Relaxed structures from a DFT study of SiH3F adsorbed on Ni-terminated δ-Ni2Si(100) (axes b < a < c)

They can include metastable forms and reference structures, such as a clean host or a free molecule. Learned potentials proposed many of the starting structures, and made any amorphous part.

A slab (FH3Ni48Si25), relaxed in rev-vdW-DF2 with the first 32 atoms held:
77
Lattice="10.2355 0 0 -0.551 10.2207 0 0 0 22.5" pbc="T T F"
Ni 0.311 1.679 6
Ni 7.85 4.234 6
Ni 5.154 6.789 6
Ni 2.457 9.344 6
Ni 4.737 0.949 6.646
Ni 2.041 3.504 6.646
Ni 9.58 6.059 6.646
Ni 6.883 8.614 6.646
Si 9.008 0.055 6.872
Si 6.311 2.61 6.872
Si 3.615 5.165 6.872
Si 0.918 7.72 6.872
Si 2.542 1.332 7.232
Si -0.155 3.887 7.232
Si 7.384 6.443 7.232
Si 4.687 8.998 7.232
Ni 8.507 2.226 7.459
Ni 5.81 4.782 7.459
Ni 3.114 7.337 7.459
Ni 0.417 9.892 7.459
Ni 6.777 0.401 8.104
Ni 4.081 2.956 8.104
Ni 1.384 5.511 8.104
Ni 8.923 8.067 8.104
Ni 0.762 2.154 8.508
Ni 8.3 4.709 8.508
Ni 5.604 7.264 8.508
Ni 2.907 9.819 8.508
Ni 9.268 0.329 9.154
Ni 6.571 2.884 9.154
Ni 3.874 5.439 9.154
Ni 1.178 7.994 9.154
Si 2.301 3.779 9.342
Si 7.136 8.881 9.251
Si 4.992 1.23 9.356
Si 9.847 6.328 9.356
Si 8.726 2.469 9.786
Si 6.033 5.011 9.796
Si 3.33 7.572 9.796
Si 0.647 10.124 9.786
Ni 2.776 1.581 9.929
Ni 0.081 4.134 9.929
Ni 7.616 6.682 9.902
Ni 4.914 9.242 9.902
Ni 4.494 3.396 10.544
Ni 1.801 5.948 10.544
Ni 7.156 0.853 10.569
Ni 9.354 8.469 10.569
Ni 0.356 1.726 11.039
Ni 7.905 4.29 11.033
Ni 2.51 9.402 11.034
Ni 5.154 6.79 11.084
Ni 6.85 8.579 11.435
Ni 4.742 0.906 11.598
Ni 2.03 3.492 11.571
Ni 9.537 6.061 11.598
Si 8.998 0.045 11.968
Ni 8.475 2.231 12.218
Ni 5.808 4.704 12.24
Si 7.336 6.428 12.215
Ni 3.036 7.33 12.24
Si 4.675 8.949 12.215
Ni 0.423 9.861 12.218
Si 2.535 1.325 12.256
Si -0.162 3.881 12.256
Si 3.569 5.117 12.27
Si 6.238 2.47 12.356
Si 0.783 7.639 12.355
Ni 4.037 2.927 12.904
Ni 1.357 5.466 12.904
Ni 6.863 0.228 12.954
Ni 8.745 8.143 12.954
H 6.736 0.272 14.468
H 8.797 8.021 14.469
Si 7.464 9.228 14.561
F 6.49 8.2 15.351
H 8.209 10.016 15.583

A slab (FH3Ni48Si25), relaxed in rev-vdW-DF2 with the first 32 atoms held:
77
Lattice="10.2355 0 0 -0.551 10.2207 0 0 0 22.5" pbc="T T F"
Ni 0.311 1.679 6
Ni 7.85 4.234 6
Ni 5.154 6.789 6
Ni 2.457 9.344 6
Ni 4.737 0.949 6.646
Ni 2.041 3.504 6.646
Ni 9.58 6.059 6.646
Ni 6.883 8.614 6.646
Si 9.008 0.055 6.872
Si 6.311 2.61 6.872
Si 3.615 5.165 6.872
Si 0.918 7.72 6.872
Si 2.542 1.332 7.232
Si -0.155 3.887 7.232
Si 7.384 6.443 7.232
Si 4.687 8.998 7.232
Ni 8.507 2.226 7.459
Ni 5.81 4.782 7.459
Ni 3.114 7.337 7.459
Ni 0.417 9.892 7.459
Ni 6.777 0.401 8.104
Ni 4.081 2.956 8.104
Ni 1.384 5.511 8.104
Ni 8.923 8.067 8.104
Ni 0.762 2.154 8.508
Ni 8.3 4.709 8.508
Ni 5.604 7.264 8.508
Ni 2.907 9.819 8.508
Ni 9.268 0.329 9.154
Ni 6.571 2.884 9.154
Ni 3.874 5.439 9.154
Ni 1.178 7.994 9.154
Si 2.301 3.779 9.341
Si 7.136 8.882 9.255
Si 4.992 1.229 9.357
Si 9.846 6.329 9.357
Si 8.726 2.469 9.787
Si 6.034 5.009 9.796
Si 3.329 7.572 9.796
Si 0.647 10.123 9.787
Ni 2.776 1.582 9.927
Ni 0.082 4.134 9.927
Ni 7.615 6.682 9.903
Ni 4.914 9.242 9.903
Ni 4.494 3.395 10.544
Ni 1.8 5.948 10.544
Ni 7.155 0.857 10.57
Ni 9.358 8.468 10.57
Ni 0.357 1.727 11.038
Ni 7.907 4.29 11.034
Ni 2.51 9.404 11.034
Ni 5.149 6.785 11.081
Ni 6.846 8.575 11.438
Ni 4.742 0.905 11.599
Ni 2.031 3.493 11.57
Ni 9.536 6.061 11.599
Si 8.997 0.044 11.965
Ni 8.477 2.232 12.222
Ni 5.81 4.702 12.239
Si 7.335 6.431 12.217
Ni 3.034 7.332 12.239
Si 4.679 8.948 12.217
Ni 0.424 9.862 12.222
Si 2.536 1.326 12.254
Si -0.161 3.881 12.254
Si 3.571 5.119 12.271
Si 6.237 2.466 12.361
Si 0.778 7.639 12.361
Ni 4.037 2.928 12.903
Ni 1.358 5.466 12.903
Ni 6.869 0.225 12.957
Ni 8.742 8.148 12.957
H 6.74 0.27 14.472
H 8.795 8.024 14.472
Si 7.426 9.187 14.566
H 6.554 8.267 15.35
F 8.275 10.084 15.617

A slab (FH3Ni48Si25), relaxed in rev-vdW-DF2 with the first 32 atoms held:
77
Lattice="10.2355 0 0 -0.551 10.2207 0 0 0 22.5" pbc="T T F"
Ni 0.311 1.679 6
Ni 7.85 4.234 6
Ni 5.154 6.789 6
Ni 2.457 9.344 6
Ni 4.737 0.949 6.646
Ni 2.041 3.504 6.646
Ni 9.58 6.059 6.646
Ni 6.883 8.614 6.646
Si 9.008 0.055 6.872
Si 6.311 2.61 6.872
Si 3.615 5.165 6.872
Si 0.918 7.72 6.872
Si 2.542 1.332 7.232
Si -0.155 3.887 7.232
Si 7.384 6.443 7.232
Si 4.687 8.998 7.232
Ni 8.507 2.226 7.459
Ni 5.81 4.782 7.459
Ni 3.114 7.337 7.459
Ni 0.417 9.892 7.459
Ni 6.777 0.401 8.104
Ni 4.081 2.956 8.104
Ni 1.384 5.511 8.104
Ni 8.923 8.067 8.104
Ni 0.762 2.154 8.508
Ni 8.3 4.709 8.508
Ni 5.604 7.264 8.508
Ni 2.907 9.819 8.508
Ni 9.268 0.329 9.154
Ni 6.571 2.884 9.154
Ni 3.874 5.439 9.154
Ni 1.178 7.994 9.154
Si 2.294 3.771 9.25
Si 7.143 8.889 9.342
Si 5.004 1.218 9.356
Si 9.834 6.34 9.356
Si 8.724 2.462 9.796
Si 6.041 5.013 9.786
Si 3.332 7.579 9.786
Si 0.64 10.121 9.796
Ni 2.774 1.572 9.902
Ni 0.072 4.132 9.902
Ni 7.618 6.692 9.929
Ni 4.924 9.245 9.929
Ni 7.194 0.838 10.544
Ni 9.336 8.507 10.545
Ni 4.512 3.358 10.569
Ni 1.762 5.964 10.569
Ni 7.903 4.293 11.033
Ni 5.198 6.837 11.039
Ni 2.512 9.4 11.033
Ni 0.312 1.679 11.084
Ni 2.008 3.47 11.434
Ni 4.694 0.95 11.598
Ni 9.583 6.016 11.598
Ni 6.872 8.603 11.571
Si 3.605 5.155 11.967
Si 2.493 1.318 12.215
Ni 8.428 2.22 12.24
Si -0.166 3.838 12.215
Ni 5.816 4.75 12.219
Ni 3.082 7.341 12.219
Ni 0.415 9.813 12.24
Si 8.963 0.007 12.271
Si 7.377 6.435 12.256
Si 4.68 8.991 12.256
Si 6.174 2.528 12.356
Si 0.844 7.579 12.356
Ni 6.75 0.356 12.904
Ni 8.879 8.037 12.904
Ni 3.902 3.034 12.953
Ni 1.472 5.337 12.954
H 3.958 2.912 14.468
H 1.346 5.385 14.468
Si 2.621 4.116 14.562
F 1.646 3.086 15.349
H 3.365 4.902 15.587

A slab (FH3Ni48Si25), relaxed in rev-vdW-DF2 with the first 32 atoms held:
77
Lattice="10.2355 0 0 -0.551 10.2207 0 0 0 22.5" pbc="T T F"
Ni 0.311 1.679 6
Ni 7.85 4.234 6
Ni 5.154 6.789 6
Ni 2.457 9.344 6
Ni 4.737 0.949 6.646
Ni 2.041 3.504 6.646
Ni 9.58 6.059 6.646
Ni 6.883 8.614 6.646
Si 9.008 0.055 6.872
Si 6.311 2.61 6.872
Si 3.615 5.165 6.872
Si 0.918 7.72 6.872
Si 2.542 1.332 7.232
Si -0.155 3.887 7.232
Si 7.384 6.443 7.232
Si 4.687 8.998 7.232
Ni 8.507 2.226 7.459
Ni 5.81 4.782 7.459
Ni 3.114 7.337 7.459
Ni 0.417 9.892 7.459
Ni 6.777 0.401 8.104
Ni 4.081 2.956 8.104
Ni 1.384 5.511 8.104
Ni 8.923 8.067 8.104
Ni 0.762 2.154 8.508
Ni 8.3 4.709 8.508
Ni 5.604 7.264 8.508
Ni 2.907 9.819 8.508
Ni 9.268 0.329 9.154
Ni 6.571 2.884 9.154
Ni 3.874 5.439 9.154
Ni 1.178 7.994 9.154
Si 4.998 1.224 9.341
Si 9.833 6.327 9.255
Si 2.307 3.773 9.357
Si 7.138 8.895 9.357
Si 8.731 2.454 9.796
Si 6.026 5.018 9.796
Si 3.344 7.568 9.787
Si 0.636 10.135 9.787
Ni 2.779 1.579 9.928
Ni 0.076 4.127 9.903
Ni 7.611 6.686 9.903
Ni 4.921 9.247 9.928
Ni 7.19 0.84 10.544
Ni 4.497 3.393 10.545
Ni 1.819 5.913 10.571
Ni 9.301 8.523 10.571
Ni 0.369 1.735 11.034
Ni 5.207 6.85 11.034
Ni 2.503 9.393 11.038
Ni 7.846 4.229 11.081
Ni 9.543 6.02 11.438
Ni 4.728 0.939 11.57
Ni 1.997 3.506 11.599
Ni 6.888 8.571 11.599
Si 0.908 7.709 11.964
Ni 8.507 2.146 12.238
Si -0.204 3.875 12.217
Ni 5.73 4.777 12.239
Si 7.375 6.393 12.217
Ni 3.121 7.307 12.222
Ni 0.387 9.898 12.222
Si 2.536 1.327 12.254
Si 6.268 2.564 12.272
Si 4.682 8.992 12.254
Si 3.474 5.084 12.362
Si 8.383 10.13 12.362
Ni 6.734 0.373 12.904
Ni 4.055 2.912 12.904
Ni 1.202 5.595 12.958
Ni 9.017 7.889 12.958
H 1.263 5.473 14.474
H 8.892 7.941 14.474
Si -0.111 6.633 14.568
H 9.255 5.712 15.355
F 0.737 7.528 15.62

A slab (FH3Ni48Si25), relaxed in rev-vdW-DF2 with the first 32 atoms held:
77
Lattice="10.2355 0 0 -0.551 10.2207 0 0 0 22.5" pbc="T T F"
Ni 0.311 1.679 6
Ni 7.85 4.234 6
Ni 5.154 6.789 6
Ni 2.457 9.344 6
Ni 4.737 0.949 6.646
Ni 2.041 3.504 6.646
Ni 9.58 6.059 6.646
Ni 6.883 8.614 6.646
Si 9.008 0.055 6.872
Si 6.311 2.61 6.872
Si 3.615 5.165 6.872
Si 0.918 7.72 6.872
Si 2.542 1.332 7.232
Si -0.155 3.887 7.232
Si 7.384 6.443 7.232
Si 4.687 8.998 7.232
Ni 8.507 2.226 7.459
Ni 5.81 4.782 7.459
Ni 3.114 7.337 7.459
Ni 0.417 9.892 7.459
Ni 6.777 0.401 8.104
Ni 4.081 2.956 8.104
Ni 1.384 5.511 8.104
Ni 8.923 8.067 8.104
Ni 0.762 2.154 8.508
Ni 8.3 4.709 8.508
Ni 5.604 7.264 8.508
Ni 2.907 9.819 8.508
Ni 9.268 0.329 9.154
Ni 6.571 2.884 9.154
Ni 3.874 5.439 9.154
Ni 1.178 7.994 9.154
Si 4.992 1.228 9.319
Si 7.148 8.884 9.318
Si 2.296 3.783 9.357
Si 9.844 6.329 9.358
Si 8.751 2.484 9.721
Si 6.04 5.019 9.791
Si 3.346 7.583 9.79
Si 0.642 10.134 9.792
Ni 2.767 1.578 9.927
Ni 0.081 4.136 9.942
Ni 7.617 6.681 9.928
Ni 4.941 9.266 9.909
Ni 4.469 3.414 10.529
Ni 1.805 5.957 10.538
Ni 9.36 8.477 10.531
Ni 7.272 0.924 10.649
Ni 5.191 6.837 11.047
Ni 2.505 9.385 11.048
Ni 0.238 1.71 11.066
Ni 7.883 4.163 11.062
Ni 4.732 0.921 11.539
Ni 6.855 8.607 11.54
Ni 1.999 3.445 11.587
Ni 9.522 6.011 11.588
Si 6.258 2.548 12.136
Si 8.399 10.217 12.141
Ni 5.772 4.758 12.202
Ni 3.081 7.303 12.224
Si 4.672 8.978 12.232
Ni 0.398 9.853 12.202
Si 2.531 1.298 12.257
Si -0.187 3.851 12.27
Si 3.529 5.079 12.282
Si 7.349 6.43 12.258
Si 0.836 7.628 12.278
Ni 8.496 2.211 12.66
Ni 4.063 2.898 12.877
Ni 1.334 5.458 12.887
Ni 8.866 8.044 12.878
Ni 6.74 0.357 13.007
H 8.887 2.702 14.073
H 6.536 0.22 14.549
Si 7.712 1.489 14.69
F 8.774 0.703 15.623
H 6.973 2.421 15.583
